Relaxed crystal structures

CaTi2F10 (C2/m), relaxed in PBE0:
{"group": "C2/m", "cell": {"a": 9.167, "b": 6.82, "c": 7.774, "beta": 117.14}, "sites": [["Ca", "2a", 0, 0, 0], ["Ti", "4i", 0.4937, 0, 0.7459], ["F", "2b", 0, 0.5, 0], ["F", "2d", 0, 0.5, 0.5], ["F", "4i", 0.2748, 0, 0.1427], ["F", "4i", 0.279, 0, 0.6195], ["F", "8j", 0.0036, 0.2318, 0.7846]]}

BaCa3Ti8F40 (Cm), relaxed in PBE0:
{"group": "Cm", "cell": {"a": 15.18, "b": 14.22, "c": 9.579, "beta": 123.71}, "sites": [["Ba", "2a", 0, 0, 0], ["Ca", "2a", 0.4948, 0, 0.0096], ["Ca", "4b", 0.398, 0.2487, 0.4241], ["Ti", "2a", 0.0422, 0, 0.489], ["Ti", "2a", 0.2971, 0, 0.4912], ["Ti", "2a", 0.5424, 0, 0.4793], ["Ti", "2a", 0.7858, 0, 0.4541], ["Ti", "4b", 0.1048, 0.2529, 0.9512], ["Ti", "4b", 0.3546, 0.251, 0.954], ["F", "2a", 0.008, 0, 0.2724], ["F", "2a", 0.1036, 0, 0.7078], ["F", "2a", 0.1896, 0, 0.5393], ["F", "2a", 0.1913, 0, 0.2696], ["F", "2a", 0.3958, 0, 0.7189], ["F", "2a", 0.4002, 0, 0.4294], ["F", "2a", 0.4987, 0, 0.2546], ["F", "2a", 0.6118, 0, 0.6994], ["F", "2a", 0.673, 0, 0.2356], ["F", "2a", 0.6848, 0, 0.5153], ["F", "2a", 0.888, 0, 0.6787], ["F", "2a", 0.8907, 0, 0.3987], ["F", "4b", 0.0033, 0.2529, 0.7224], ["F", "4b", 0.0199, 0.1288, 0.4788], ["F", "4b", 0.0207, 0.3712, 0.4685], ["F", "4b", 0.0793, 0.3783, 0.9594], ["F", "4b", 0.106, 0.1252, 0.952], ["F", "4b", 0.2093, 0.2554, 0.8987], ["F", "4b", 0.2147, 0.2544, 0.1731], ["F", "4b", 0.2977, 0.2479, 0.7363], ["F", "4b", 0.3025, 0.3717, 0.4528], ["F", "4b", 0.3124, 0.1281, 0.4818], ["F", "4b", 0.3585, 0.3791, 0.9629], ["F", "4b", 0.3828, 0.1231, 0.9706], ["F", "4b", 0.3954, 0.2471, 0.1784], ["F", "4b", 0.4998, 0.2662, 0.0098]]}

CaTi2F10 (P21/m), relaxed in PBE0:
{"group": "P2_1/m", "cell": {"a": 7.568, "b": 6.976, "c": 8.099, "beta": 105.86}, "sites": [["Ca", "2e", 0.1935, 0.25, 0.2923], ["Ti", "2e", 0.0724, 0.25, 0.7614], ["Ti", "2e", 0.5772, 0.25, 0.7671], ["F", "2e", 0.0765, 0.25, 0.5367], ["F", "2e", 0.0994, 0.25, 0.9942], ["F", "2e", 0.336, 0.25, 0.8179], ["F", "2e", 0.4323, 0.25, 0.5401], ["F", "2e", 0.6745, 0.25, 0.9905], ["F", "2e", 0.8039, 0.25, 0.6965], ["F", "4f", 0.0349, 0.5099, 0.7561], ["F", "4f", 0.3926, 0.0122, 0.2437]]}

Ca3EuTi8F40 (Cm), relaxed in PBE0:
{"group": "Cm", "cell": {"a": 15.162, "b": 14.091, "c": 9.518, "beta": 124.2}, "sites": [["Ca", "2a", 0, 0, 0], ["Ca", "4b", 0.0982, 0.2494, 0.5861], ["Eu", "2a", 0.4977, 0, 0.0037], ["Ti", "2a", 0.2015, 0, 0.5257], ["Ti", "2a", 0.4534, 0, 0.5224], ["Ti", "2a", 0.7071, 0, 0.5425], ["Ti", "2a", 0.9537, 0, 0.5279], ["Ti", "4b", 0.143, 0.2496, 0.0588], ["Ti", "4b", 0.3925, 0.2519, 0.0569], ["F", "2a", 0.0996, 0, 0.5896], ["F", "2a", 0.101, 0, 0.2953], ["F", "2a", 0.3076, 0, 0.474], ["F", "2a", 0.3124, 0, 0.7495], ["F", "2a", 0.3908, 0, 0.3011], ["F", "2a", 0.4933, 0, 0.7458], ["F", "2a", 0.6034, 0, 0.6017], ["F", "2a", 0.6044, 0, 0.3133], ["F", "2a", 0.8094, 0, 0.4836], ["F", "2a", 0.8208, 0, 0.7644], ["F", "2a", 0.8878, 0, 0.3058], ["F", "2a", 0.9959, 0, 0.7536], ["F", "4b", 0.1015, 0.2486, 0.8326], ["F", "4b", 0.1184, 0.1202, 0.0438], ["F", "4b", 0.1312, 0.3796, 0.0512], ["F", "4b", 0.1863, 0.1289, 0.5337], ["F", "4b", 0.1906, 0.3709, 0.5459], ["F", "4b", 0.203, 0.2471, 0.2795], ["F", "4b", 0.2798, 0.2524, 0.8334], ["F", "4b", 0.2884, 0.2523, 0.1114], ["F", "4b", 0.4009, 0.1227, 0.0543], ["F", "4b", 0.4129, 0.3796, 0.0499], ["F", "4b", 0.4748, 0.1299, 0.5333], ["F", "4b", 0.4749, 0.3701, 0.5388], ["F", "4b", 0.4947, 0.2521, 0.288], ["F", "4b", 0.4958, 0.2428, 0.9947]]}

Ca3NiTi8F40 (P1), relaxed in PBEsol:
{"group": "P1", "cell": {"a": 8.954, "b": 10.105, "c": 10.057, "alpha": 81.15, "beta": 70.16, "gamma": 69.69}, "sites": [["Ni", "1a", 1.0002, 0.0168, -0.0228], ["Ca", "1a", 0.008, 0.5102, 0.4691], ["Ca", "1a", 0.4964, 0.2694, 0.7536], ["Ca", "1a", 0.4979, 0.7683, 0.2529], ["Ti", "1a", 0.9926, 0.3848, 0.8556], ["Ti", "1a", 0.0098, 0.6447, 0.0895], ["Ti", "1a", 0.9899, 0.8951, 0.3471], ["Ti", "1a", 0.0091, 0.1288, 0.6069], ["Ti", "1a", 0.4906, 0.6644, 0.6119], ["Ti", "1a", 0.4851, 0.9144, 0.8627], ["Ti", "1a", 0.5155, 0.1574, 0.1093], ["Ti", "1a", 0.5216, 0.4053, 0.3513], ["F", "1a", 0.0555, 0.2494, 0.7091], ["F", "1a", -0.0415, 0.5259, 0.9812], ["F", "1a", -0.0139, 0.2215, 0.9729], ["F", "1a", 1.0072, 0.515, 0.2407], ["F", "1a", 1.0009, 0.8158, 0.9843], ["F", "1a", 0.0224, 0.5026, 0.6949], ["F", "1a", 0.775, 0.4361, 0.8846], ["F", "1a", 0.2211, 0.5654, -0.0063], ["F", "1a", 0.7748, 0.7139, 0.1614], ["F", "1a", 0.2209, 0.3347, 0.8394], ["F", "1a", 0.0507, 0.7438, 0.217], ["F", "1a", -0.0417, 0.0242, 0.4835], ["F", "1a", -0.0102, 0.7423, 0.475], ["F", "1a", 1.0012, 0.0202, 0.7762], ["F", "1a", 1.0006, 0.284, 0.4822], ["F", "1a", 0.0089, 0.0051, 0.1769], ["F", "1a", 0.7716, 0.9451, 0.3798], ["F", "1a", 0.2198, 0.0353, 0.5239], ["F", "1a", 0.7739, 0.1954, 0.6793], ["F", "1a", 0.221, 0.8536, 0.3158], ["F", "1a", 0.4774, 0.5726, 0.4564], ["F", "1a", 0.5041, 0.7648, 0.7527], ["F", "1a", 0.4924, 0.4956, 0.7124], ["F", "1a", 0.4703, 0.8124, 0.0324], ["F", "1a", 0.4778, 0.0545, 0.7212], ["F", "1a", 0.5153, 0.7993, 0.4678], ["F", "1a", 0.2707, 0.7343, 0.6723], ["F", "1a", 0.7055, 0.8589, 0.8125], ["F", "1a", 0.2477, 0.962, 0.9105], ["F", "1a", 0.7286, 0.5879, 0.5511], ["F", "1a", 0.4706, 0.0721, 0.9665], ["F", "1a", 0.5596, 0.2522, 0.2394], ["F", "1a", 0.5118, 0.9906, 0.2107], ["F", "1a", 0.4952, 0.3078, 0.5247], ["F", "1a", 0.5185, 0.543, 0.207], ["F", "1a", 0.5298, 0.2921, 0.9644], ["F", "1a", 0.3011, 0.2407, 0.192], ["F", "1a", 0.7393, 0.3619, 0.3189], ["F", "1a", 0.2876, 0.449, 0.3892], ["F", "1a", 0.7532, 0.0766, 0.0399]]}

Ca3HgTi8F40 (Cm), relaxed in PBE0:
{"group": "Cm", "cell": {"a": 15.147, "b": 13.934, "c": 9.463, "beta": 124.53}, "sites": [["Ca", "2a", 0, 0, 0], ["Ca", "4b", 0.0992, 0.2499, 0.5864], ["Hg", "2a", 0.5015, 0, 0.9997], ["Ti", "2a", 0.204, 0, 0.5307], ["Ti", "2a", 0.4538, 0, 0.5252], ["Ti", "2a", 0.705, 0, 0.5323], ["Ti", "2a", 0.9539, 0, 0.5253], ["Ti", "4b", 0.1461, 0.2515, 0.0614], ["Ti", "4b", 0.3952, 0.2473, 0.0552], ["F", "2a", 0.1022, 0, 0.2977], ["F", "2a", 0.1023, 0, 0.5952], ["F", "2a", 0.3091, 0, 0.477], ["F", "2a", 0.3175, 0, 0.7554], ["F", "2a", 0.3902, 0, 0.3025], ["F", "2a", 0.4973, 0, 0.755], ["F", "2a", 0.6013, 0, 0.2995], ["F", "2a", 0.6024, 0, 0.5953], ["F", "2a", 0.8081, 0, 0.4751], ["F", "2a", 0.8191, 0, 0.7568], ["F", "2a", 0.8913, 0, 0.3022], ["F", "2a", 0.9953, 0, 0.7524], ["F", "4b", 0.104, 0.251, 0.8337], ["F", "4b", 0.1213, 0.1207, 0.0473], ["F", "4b", 0.1324, 0.3834, 0.0538], ["F", "4b", 0.1878, 0.1301, 0.5352], ["F", "4b", 0.1894, 0.3699, 0.5383], ["F", "4b", 0.2089, 0.2498, 0.2845], ["F", "4b", 0.2808, 0.2478, 0.8307], ["F", "4b", 0.2915, 0.2489, 0.1114], ["F", "4b", 0.4078, 0.1165, 0.0526], ["F", "4b", 0.4127, 0.3771, 0.0477], ["F", "4b", 0.4746, 0.1311, 0.5371], ["F", "4b", 0.4746, 0.3688, 0.5366], ["F", "4b", 0.4979, 0.2426, 0.9929], ["F", "4b", 0.4976, 0.2486, 0.2881]]}

Ca3PbTi8F40 (Cm), relaxed in PBE0:
{"group": "Cm", "cell": {"a": 15.167, "b": 14.109, "c": 9.538, "beta": 124.11}, "sites": [["Ca", "2a", 0, 0, 0], ["Ca", "4b", 0.0978, 0.2493, 0.5857], ["Pb", "2a", 0.4993, 0, 0.0046], ["Ti", "2a", 0.2004, 0, 0.5238], ["Ti", "2a", 0.4526, 0, 0.5209], ["Ti", "2a", 0.7076, 0, 0.5455], ["Ti", "2a", 0.9533, 0, 0.5285], ["Ti", "4b", 0.1424, 0.2505, 0.0576], ["Ti", "4b", 0.392, 0.2512, 0.0569], ["F", "2a", 0.0984, 0, 0.5874], ["F", "2a", 0.1005, 0, 0.2939], ["F", "2a", 0.307, 0, 0.4734], ["F", "2a", 0.3099, 0, 0.7466], ["F", "2a", 0.3898, 0, 0.3005], ["F", "2a", 0.4924, 0, 0.7439], ["F", "2a", 0.6031, 0, 0.6025], ["F", "2a", 0.6049, 0, 0.3173], ["F", "2a", 0.8095, 0, 0.4862], ["F", "2a", 0.8209, 0, 0.7666], ["F", "2a", 0.8869, 0, 0.3071], ["F", "2a", 0.9959, 0, 0.754], ["F", "4b", 0.1007, 0.2487, 0.8318], ["F", "4b", 0.1166, 0.1215, 0.0424], ["F", "4b", 0.1345, 0.3807, 0.0499], ["F", "4b", 0.1848, 0.1288, 0.5314], ["F", "4b", 0.1912, 0.371, 0.5486], ["F", "4b", 0.2016, 0.2482, 0.2775], ["F", "4b", 0.2798, 0.2525, 0.8338], ["F", "4b", 0.2877, 0.2528, 0.1107], ["F", "4b", 0.397, 0.1223, 0.0549], ["F", "4b", 0.4142, 0.3784, 0.0492], ["F", "4b", 0.4744, 0.1297, 0.532], ["F", "4b", 0.4747, 0.3703, 0.5394], ["F", "4b", 0.4938, 0.2518, 0.2874], ["F", "4b", 0.4962, 0.2388, 0.9965]]}
